Relaxed structures: Ti2SnN

In Ti2SnN, one Sn atom in 8 was replaced by As or Pb. All runs used one cell of 32 atoms, in which the atoms and the lattice relaxed.

Ti2SnN (P63/mmc), relaxed in r2SCAN+SOC:
{"group": "P6_3/mmc", "cell": {"a": 3.156, "c": 13.418}, "sites": [["N", "2a", 0, 0, 0], ["Sn", "2c", "1/3", "2/3", 0.25], ["Ti", "4f", "1/3", "2/3", 0.5782]]}

Ti2SnN (P63/mmc), relaxed in HSE06:
{"group": "P6_3/mmc", "cell": {"a": 3.151, "c": 13.322}, "sites": [["N", "2a", 0, 0, 0], ["Sn", "2d", "1/3", "2/3", 0.75], ["Ti", "4f", "1/3", "2/3", 0.0768]]}

Ti2SnN (P63/mmc), relaxed in HSEsol:
{"group": "P6_3/mmc", "cell": {"a": 3.125, "c": 13.215}, "sites": [["N", "2a", 0, 0, 0], ["Sn", "2d", "1/3", "2/3", 0.75], ["Ti", "4f", "1/3", "2/3", 0.0772]]}

As substituting for Sn in Ti2SnN (P63/mmc), 1 in 8, relaxed in r2SCAN:
{"group": "P-6m2", "cell": {"a": 6.31, "c": 13.26}, "sites": [["As", "1a", 0, 0, 0], ["N", "2h", "1/3", "2/3", 0.2457], ["N", "6n", 0.334, 0.167, 0.2479], ["Sn", "1f", "2/3", "1/3", 0.5], ["Sn", "3j", 0.5013, 0.0026, 0], ["Sn", "3k", 0.1666, 0.3331, 0.5], ["Ti", "2g", 0, 0, 0.3265], ["Ti", "2i", "2/3", "1/3", 0.1698], ["Ti", "6n", 0.0006, 0.5003, 0.3263], ["Ti", "6n", 0.1641, 0.3282, 0.1672]]}

As substituting for Sn in Ti2SnN (P63/mmc), 1 in 8, relaxed in PBEsol:
{"group": "P-6m2", "cell": {"a": 6.236, "c": 13.245}, "sites": [["As", "1a", 0, 0, 0], ["N", "2h", "1/3", "2/3", 0.2457], ["N", "6n", 0.3336, 0.1668, 0.2481], ["Sn", "1f", "2/3", "1/3", 0.5], ["Sn", "3j", 0.5014, 0.0027, 0], ["Sn", "3k", 0.1666, 0.3333, 0.5], ["Ti", "2g", 0, 0, 0.3275], ["Ti", "2i", "2/3", "1/3", 0.1695], ["Ti", "6n", 0.0007, 0.5003, 0.327], ["Ti", "6n", 0.1641, 0.3281, 0.1668]]}

As substituting for Sn in Ti2SnN (P63/mmc), 1 in 8, relaxed in r2SCAN+SOC:
{"group": "P-6m2", "cell": {"a": 6.31, "c": 13.257}, "sites": [["As", "1a", 0, 0, 0], ["N", "2h", "1/3", "2/3", 0.2457], ["N", "6n", 0.3341, 0.167, 0.2479], ["Sn", "1f", "2/3", "1/3", 0.5], ["Sn", "3j", 0.5013, 0.0026, 0], ["Sn", "3k", 0.1665, 0.3331, 0.5], ["Ti", "2g", 0, 0, 0.3263], ["Ti", "2i", "2/3", "1/3", 0.1699], ["Ti", "6n", 0.0006, 0.5003, 0.3263], ["Ti", "6n", 0.1642, 0.3283, 0.1673]]}

As substituting for Sn in Ti2SnN (P63/mmc), 1 in 8, relaxed in HSE06:
{"group": "P-6m2", "cell": {"a": 6.297, "c": 13.171}, "sites": [["As", "1a", 0, 0, 0], ["N", "2h", "1/3", "2/3", 0.246], ["N", "6n", 0.3344, 0.1672, 0.248], ["Sn", "1f", "2/3", "1/3", 0.5], ["Sn", "3j", 0.5013, 0.0025, 0], ["Sn", "3k", 0.1665, 0.333, 0.5], ["Ti", "2g", 0, 0, 0.3248], ["Ti", "2i", "2/3", "1/3", 0.1714], ["Ti", "6n", 0.0005, 0.5002, 0.325], ["Ti", "6n", 0.1643, 0.3286, 0.1689]]}

As substituting for Sn in Ti2SnN (P63/mmc), 1 in 8, relaxed in HSEsol:
{"group": "P-6m2", "cell": {"a": 6.246, "c": 13.063}, "sites": [["As", "1a", 0, 0, 0], ["N", "2h", "1/3", "2/3", 0.2459], ["N", "6n", 0.3342, 0.1671, 0.248], ["Sn", "1f", "2/3", "1/3", 0.5], ["Sn", "3j", 0.5013, 0.0026, 0], ["Sn", "3k", 0.1665, 0.3331, 0.5], ["Ti", "2g", 0, 0, 0.3253], ["Ti", "2i", "2/3", "1/3", 0.171], ["Ti", "6n", 0.0004, 0.5002, 0.3253], ["Ti", "6n", 0.1641, 0.3282, 0.1683]]}

Pb substituting for Sn in Ti2SnN (P63/mmc), 1 in 8, relaxed in r2SCAN:
{"group": "P-6m2", "cell": {"a": 6.334, "c": 13.42}, "sites": [["N", "2h", "1/3", "2/3", 0.251], ["N", "6n", 0.3338, 0.1669, 0.2505], ["Pb", "1a", 0, 0, 0], ["Sn", "1f", "2/3", "1/3", 0.5], ["Sn", "3j", 0.0012, 0.5006, 0], ["Sn", "3k", 0.1665, 0.3331, 0.5], ["Ti", "2g", 0, 0, 0.3281], ["Ti", "2i", "2/3", "1/3", 0.1722], ["Ti", "6n", 0.1675, 0.335, 0.1738], ["Ti", "6n", 0.5002, 0.0004, 0.3283]]}

Pb substituting for Sn in Ti2SnN (P63/mmc), 1 in 8, relaxed in PBEsol:
{"group": "P-6m2", "cell": {"a": 6.28, "c": 13.349}, "sites": [["N", "2h", "1/3", "2/3", 0.2511], ["N", "6n", 0.3337, 0.1669, 0.2505], ["Pb", "1a", 0, 0, 0], ["Sn", "1f", "2/3", "1/3", 0.5], ["Sn", "3j", 0.0011, 0.5005, 0], ["Sn", "3k", 0.1665, 0.3331, 0.5], ["Ti", "2g", 0, 0, 0.3283], ["Ti", "2i", "2/3", "1/3", 0.1722], ["Ti", "6n", 0.1675, 0.3349, 0.1736], ["Ti", "6n", 0.5002, 0.0005, 0.3285]]}

Pb substituting for Sn in Ti2SnN (P63/mmc), 1 in 8, relaxed in r2SCAN+SOC:
{"group": "P-6m2", "cell": {"a": 6.335, "c": 13.406}, "sites": [["N", "2h", "1/3", "2/3", 0.2508], ["N", "6n", 0.3337, 0.1669, 0.2503], ["Pb", "1a", 0, 0, 0], ["Sn", "1f", "2/3", "1/3", 0.5], ["Sn", "3j", 0.0012, 0.5006, 0], ["Sn", "3k", 0.1665, 0.3331, 0.5], ["Ti", "2g", 0, 0, 0.328], ["Ti", "2i", "2/3", "1/3", 0.1721], ["Ti", "6n", 0.1675, 0.3349, 0.1736], ["Ti", "6n", 0.5002, 0.0004, 0.3283]]}

Pb substituting for Sn in Ti2SnN (P63/mmc), 1 in 8, relaxed in HSE06:
{"group": "P-6m2", "cell": {"a": 6.317, "c": 13.339}, "sites": [["N", "2h", "1/3", "2/3", 0.2511], ["N", "6n", 0.3339, 0.167, 0.2504], ["Pb", "1a", 0, 0, 0], ["Sn", "1f", "2/3", "1/3", 0.5], ["Sn", "3j", 0.0012, 0.5006, 0], ["Sn", "3k", 0.1665, 0.333, 0.5], ["Ti", "2g", 0, 0, 0.3267], ["Ti", "2i", "2/3", "1/3", 0.1736], ["Ti", "6n", 0.1674, 0.3349, 0.1751], ["Ti", "6n", 0.5002, 0.0004, 0.3271]]}

Pb substituting for Sn in Ti2SnN (P63/mmc), 1 in 8, relaxed in HSEsol:
{"group": "P-6m2", "cell": {"a": 6.268, "c": 13.227}, "sites": [["N", "2h", "1/3", "2/3", 0.251], ["N", "6n", 0.3339, 0.1669, 0.2504], ["Pb", "1a", 0, 0, 0], ["Sn", "1f", "2/3", "1/3", 0.5], ["Sn", "3j", 0.0011, 0.5006, 0], ["Sn", "3k", 0.1665, 0.3329, 0.5], ["Ti", "2g", 0, 0, 0.3271], ["Ti", "2i", "2/3", "1/3", 0.1733], ["Ti", "6n", 0.1674, 0.3348, 0.1746], ["Ti", "6n", 0.5002, 0.0003, 0.3274]]}
